Relaxed surfaces of La2Mo2O7 (Pnnm)

Miller indices refer to the conventional cell with roughly a = 6.0 Å, b = 12.2 Å, c = 3.9 Å. A slab's termination, or an adsorbate's site, needn't be the most stable one. Unless it was free, the lattice is the bulk crystal's, which may come from another functional.

A (001) slab with OH added as an adsorbate (1 H, 8 La, 8 Mo and 29 O atoms, net moment 1 μB), relaxed in r2SCAN+U with the first 11 atoms held:
46
Lattice="6.0405 0 0 0 12.4136 0 0 0 21.539" pbc="T T F"
O 0.639 5.017 6.386
O 3.037 6.224 6.429
O 5.422 7.435 6.421
Mo 4.791 5.356 6.515
Mo 1.27 7.073 6.512
O 3.992 3.623 6.595
O 2.062 8.808 6.598
O 1.409 0.529 6.698
O 4.6 11.869 6.704
La 5.331 1.75 6.871
La 0.683 10.648 6.88
La 3.821 7.993 8.342
La 2.247 4.445 8.417
O 0.795 2.543 8.549
O 4.662 5.623 8.46
O 1.469 6.904 8.474
Mo 1.802 0.713 8.642
O 3.655 1.376 8.591
O 5.249 9.9 8.57
O 2.289 11.008 8.627
Mo 4.154 11.681 8.557
O 5.964 0.024 8.805
O 3.127 6.396 10.261
O 0.769 4.94 10.432
O 3.776 3.793 10.472
Mo 4.909 5.539 10.5
Mo 1.27 7.016 10.546
O 5.444 7.667 10.506
O 1.565 0.398 10.644
La 5.234 1.928 10.565
La 0.684 10.543 10.638
O 4.382 11.742 10.633
O 2.26 8.862 10.695
O 0.87 2.673 11.996
O 3.652 1.346 12.286
La 3.806 8.011 12.261
La 2.37 4.429 12.35
O 4.492 5.693 12.384
O 1.688 6.762 12.422
O 5.071 9.974 12.496
Mo 4.324 11.755 12.511
Mo 1.748 1.114 12.614
O 6.022 0.091 12.805
O 2.668 11.517 13.159
O 2.14 2.526 14.137
H 2.913 2.27 14.65

A (001) slab with O2H added as an adsorbate (1 H, 8 La, 8 Mo and 30 O atoms, net moment 1 μB), relaxed in r2SCAN+U with the first 11 atoms held:
47
Lattice="6.0405 0 0 0 12.4136 0 0 0 21.539" pbc="T T F"
O 0.639 5.017 6.386
O 3.037 6.224 6.429
O 5.422 7.435 6.421
Mo 4.791 5.356 6.515
Mo 1.27 7.073 6.512
O 3.992 3.623 6.595
O 2.062 8.808 6.598
O 1.409 0.529 6.698
O 4.6 11.869 6.704
La 5.331 1.75 6.871
La 0.683 10.648 6.88
La 2.225 4.427 8.342
La 3.801 7.964 8.434
O 4.582 5.505 8.476
O 1.397 6.791 8.457
Mo 1.853 0.736 8.552
O 3.714 1.408 8.619
O 0.772 2.52 8.554
O 5.241 9.886 8.575
O 2.353 11.043 8.59
Mo 4.211 11.705 8.644
O 0.039 12.408 8.817
O 2.925 6.024 10.254
O 5.288 7.474 10.436
O 0.607 4.747 10.498
Mo 4.779 5.404 10.549
Mo 1.14 6.876 10.501
O 2.264 8.632 10.495
O 1.641 0.625 10.639
La 5.323 1.873 10.633
La 0.811 10.473 10.553
O 3.773 3.558 10.677
O 4.397 12.022 10.651
O 5.141 9.792 11.928
La 2.241 4.411 12.263
O 4.359 5.644 12.424
O 1.552 6.699 12.378
La 3.667 7.983 12.418
O 2.314 11.019 12.438
Mo 1.668 0.671 12.517
O 0.951 2.446 12.478
Mo 4.235 11.313 12.581
O 6.019 12.331 12.79
O 3.378 0.908 13.058
H 2.065 10.049 13.821
O 3.926 9.819 14.092
O 2.56 9.404 14.392

A (001) slab with O2H added as an adsorbate (1 H, 8 La, 8 Mo and 30 O atoms, net moment 1 μB), relaxed in r2SCAN+U with the first 11 atoms held:
47
Lattice="6.0405 0 0 0 12.4136 0 0 0 21.539" pbc="T T F"
O 0.639 5.017 6.386
O 3.037 6.224 6.429
O 5.422 7.435 6.421
Mo 4.791 5.356 6.515
Mo 1.27 7.073 6.512
O 3.992 3.623 6.595
O 2.062 8.808 6.598
O 1.409 0.529 6.698
O 4.6 11.869 6.704
La 5.331 1.75 6.871
La 0.683 10.648 6.88
La 2.24 4.416 8.362
La 3.815 7.999 8.35
O 0.776 2.543 8.549
O 4.656 5.613 8.455
O 1.45 6.871 8.47
Mo 1.8 0.723 8.63
O 3.665 1.371 8.603
O 5.234 9.884 8.565
O 2.277 11.02 8.649
Mo 4.148 11.67 8.566
O 5.984 0.017 8.802
O 3.088 6.315 10.265
O 3.78 3.726 10.441
O 0.75 4.864 10.411
Mo 4.895 5.49 10.471
Mo 1.223 6.968 10.518
O 5.397 7.608 10.485
La 5.224 1.837 10.624
O 4.396 11.76 10.581
O 1.565 0.543 10.66
O 2.194 8.809 10.679
La 0.677 10.61 10.71
La 2.355 4.38 12.208
La 3.751 7.933 12.237
O 3.432 1.323 12.321
O 0.798 2.64 12.271
O 4.471 5.624 12.36
O 1.644 6.679 12.396
O 5.942 0.087 12.542
O 4.986 9.905 12.45
Mo 4.109 11.622 12.49
Mo 1.604 0.971 12.685
O 2.351 11.395 13.04
O 2.272 1.679 14.459
O 0.901 1.358 14.814
H 1.006 0.514 15.28

A (001) slab with O2H added as an adsorbate (1 H, 8 La, 8 Mo and 30 O atoms, net moment 1 μB), relaxed in r2SCAN+U with the first 11 atoms held:
47
Lattice="6.0405 0 0 0 12.4136 0 0 0 21.539" pbc="T T F"
O 0.639 5.017 6.386
O 3.037 6.224 6.429
O 5.422 7.435 6.421
Mo 4.791 5.356 6.515
Mo 1.27 7.073 6.512
O 3.992 3.623 6.595
O 2.062 8.808 6.598
O 1.409 0.529 6.698
O 4.6 11.869 6.704
La 5.331 1.75 6.871
La 0.683 10.648 6.88
La 2.239 4.425 8.382
La 3.816 8.003 8.353
O 0.777 2.553 8.547
O 4.642 5.596 8.462
O 1.437 6.863 8.468
Mo 1.818 0.74 8.606
O 3.688 1.381 8.609
O 5.237 9.881 8.551
Mo 4.177 11.669 8.583
O 2.298 11.037 8.652
O 6.006 0.018 8.792
O 3.064 6.29 10.269
O 0.727 4.876 10.436
O 3.779 3.714 10.501
Mo 4.876 5.487 10.487
Mo 1.212 6.981 10.505
O 5.377 7.608 10.478
O 1.58 0.583 10.616
La 5.231 1.837 10.612
O 2.221 8.805 10.619
O 4.446 11.78 10.61
La 0.773 10.652 10.739
O 0.838 2.617 12.237
La 3.744 7.963 12.228
La 2.342 4.448 12.267
O 3.499 1.29 12.443
O 4.455 5.657 12.381
O 1.631 6.739 12.395
O 5.013 9.902 12.524
Mo 4.212 11.621 12.544
O 5.964 0.146 12.649
Mo 1.675 0.996 12.626
O 2.338 11.361 12.757
O 1.79 1.488 14.525
O 2.342 2.87 14.603
H 3.183 2.667 15.034

A (001) slab with O2H added as an adsorbate (1 H, 8 La, 8 Mo and 30 O atoms, net moment 1 μB), relaxed in r2SCAN+U with the first 11 atoms held:
47
Lattice="6.0405 0 0 0 12.4136 0 0 0 21.539" pbc="T T F"
O 0.639 5.017 6.386
O 3.037 6.224 6.429
O 5.422 7.435 6.421
Mo 4.791 5.356 6.515
Mo 1.27 7.073 6.512
O 3.992 3.623 6.595
O 2.062 8.808 6.598
O 1.409 0.529 6.698
O 4.6 11.869 6.704
La 5.331 1.75 6.871
La 0.683 10.648 6.88
La 2.259 4.414 8.358
La 3.797 7.998 8.357
O 0.794 2.542 8.547
O 4.668 5.619 8.453
O 1.43 6.821 8.46
O 5.23 9.883 8.546
Mo 1.8 0.718 8.625
O 3.664 1.376 8.632
Mo 4.164 11.685 8.569
O 2.293 11.025 8.658
O 5.987 0.02 8.76
O 3.067 6.258 10.243
O 3.837 3.739 10.441
O 0.727 4.795 10.457
Mo 4.902 5.525 10.477
Mo 1.208 6.916 10.504
O 5.396 7.641 10.481
O 2.211 8.735 10.544
O 4.466 11.791 10.598
O 1.421 0.521 10.68
La 5.315 1.918 10.685
La 0.681 10.502 10.687
La 2.399 4.378 12.194
La 3.722 8.022 12.222
O 3.619 1.376 12.324
O 4.476 5.696 12.357
O 1.643 6.693 12.374
O 4.992 9.937 12.429
O 2.426 11.172 12.449
O 0.985 2.555 12.489
Mo 4.22 11.744 12.476
Mo 1.736 0.799 12.672
O 5.853 0.043 12.897
O 2.157 0.398 14.555
O 3.534 12.233 14.665
H 4.052 0.613 14.87

A (001) slab (8 La, 8 Mo and 28 O atoms), relaxed in r2SCAN+U with the first 11 atoms held:
44
Lattice="6.0405 0 0 0 12.4136 0 0 0 21.539" pbc="T T F"
O 0.639 5.017 6.386
O 3.037 6.224 6.429
O 5.422 7.435 6.421
Mo 4.791 5.356 6.515
Mo 1.27 7.073 6.512
O 3.992 3.623 6.595
O 2.062 8.808 6.598
O 1.409 0.529 6.698
O 4.6 11.869 6.704
La 5.331 1.75 6.871
La 0.683 10.648 6.88
La 2.238 4.407 8.35
La 3.806 8.006 8.354
O 0.79 2.55 8.521
O 4.626 5.582 8.461
O 1.419 6.828 8.458
Mo 1.826 0.743 8.589
O 3.703 1.378 8.631
O 5.239 9.875 8.551
O 2.306 11.04 8.642
Mo 4.186 11.673 8.596
O 6.023 0.011 8.809
O 3.023 6.213 10.267
O 0.699 4.828 10.435
O 5.344 7.582 10.442
O 3.808 3.666 10.529
Mo 4.86 5.466 10.482
Mo 1.18 6.947 10.479
O 2.218 8.752 10.54
O 1.591 0.636 10.612
O 4.423 11.788 10.616
La 5.243 1.796 10.721
La 0.779 10.617 10.724
La 2.319 4.448 12.197
La 3.714 7.96 12.199
O 4.444 5.665 12.374
O 1.594 6.742 12.373
O 0.952 2.597 12.492
O 5.062 9.823 12.493
O 6.028 0.004 12.638
Mo 1.749 0.864 12.559
Mo 4.27 11.555 12.561
O 3.639 1.214 12.657
O 2.377 11.213 12.663
